Relaxed surfaces of CrZn7InSn3N11O (Pm)

Miller indices refer to the conventional cell with roughly a = 5.4 Å, b = 6.7 Å, c = 17.1 Å, beta = 90.0°. A slab's termination, or an adsorbate's site, needn't be the most stable one. Unless it was free, the lattice is the bulk crystal's, which may come from another functional.

A (001) slab (2 Cr, 2 In, 22 N, 2 O, 6 Sn and 14 Zn atoms), relaxed in r2SCAN with the first 16 atoms held:
48
Lattice="5.3839 0 0 0 6.6611 0 0 0 29.5173" pbc="T T F"
Zn 2.729 1.701 12.4
N 4.715 1.706 12.431
Zn 2.729 4.961 12.4
N 4.715 4.955 12.431
In 0.029 0 13.383
Sn 0.01 3.331 13.429
N 2.074 3.331 13.445
O 2.156 0 13.473
Sn 2.702 3.331 15.439
N 4.765 3.331 15.407
In 2.721 0 15.529
O 4.854 0 15.451
Zn 0.044 1.728 16.46
N 2.032 1.715 16.472
Zn 0.044 4.933 16.46
N 2.032 4.946 16.472
N 4.681 1.867 7.258
N 4.681 4.794 7.258
Zn 2.751 1.725 7.462
Zn 2.751 4.936 7.462
Zn 5.328 0 7.834
N 1.714 3.331 7.883
Cr 5.305 3.331 7.907
N 1.983 0 8.055
N 4.702 3.331 9.619
N 4.297 0 9.742
Cr 2.589 0 9.756
Zn 2.658 3.331 9.796
N 2.001 1.48 10.528
Zn 5.32 1.663 10.519
Zn 5.32 4.998 10.519
N 2.001 5.181 10.528
N 4.708 1.666 18.341
N 4.708 4.995 18.341
Zn 2.672 1.68 18.39
Zn 2.672 4.981 18.39
Sn 0.023 0 19.309
Sn 0.019 3.331 19.324
N 2.076 0 19.386
N 2.07 3.331 19.417
N 4.74 0 21.31
N 4.739 3.331 21.324
Sn 2.676 0 21.417
Sn 2.675 3.331 21.439
Zn 0.139 1.662 22.036
Zn 0.139 4.999 22.036
N 2.023 1.659 22.374
N 2.023 5.002 22.374

A (001) slab (2 Cr, 2 In, 22 N, 2 O, 6 Sn and 14 Zn atoms), relaxed in r2SCAN with the first 16 atoms held:
48
Lattice="5.3839 0 0 0 6.6611 0 0 0 29.5607" pbc="T T F"
Zn 2.683 1.677 13.142
N 4.716 1.656 13.113
Zn 2.683 4.984 13.142
N 4.716 5.005 13.113
Sn 0.004 0 14.132
N 2.066 0 14.148
Sn 0 3.331 14.109
N 2.059 3.331 14.164
Sn 2.692 0 16.124
N 4.758 0 16.12
Sn 2.689 3.331 16.131
N 4.746 3.331 16.067
N 2.018 1.659 17.116
Zn 5.375 1.692 17.117
N 2.018 5.002 17.116
Zn 5.375 4.969 17.117
N 4.73 1.712 7.139
N 4.73 4.949 7.139
Zn 2.883 1.733 7.506
Zn 2.883 4.928 7.506
In 0.013 0 8.034
Sn 5.369 3.331 8.136
O 2.149 0 8.2
N 2.04 3.331 8.266
O 4.856 0 10.192
N 4.765 3.331 10.172
In 2.74 0 10.31
Sn 2.712 3.331 10.273
Zn 0.027 1.717 11.207
N 2.018 1.7 11.247
Zn 0.027 4.944 11.207
N 2.018 4.961 11.247
Zn 2.632 1.677 19.044
N 4.697 1.851 19.033
N 4.697 4.81 19.033
Zn 2.632 4.984 19.044
Zn 5.356 0 19.739
N 1.611 3.331 19.814
Cr 5.284 3.331 19.802
N 2.016 0 19.918
N 4.678 3.331 21.505
Cr 2.617 0 21.639
N 4.405 0 21.666
Zn 2.641 3.331 21.723
Zn 0.062 1.603 22.085
Zn 0.062 5.058 22.085
N 1.991 1.462 22.287
N 1.991 5.199 22.287
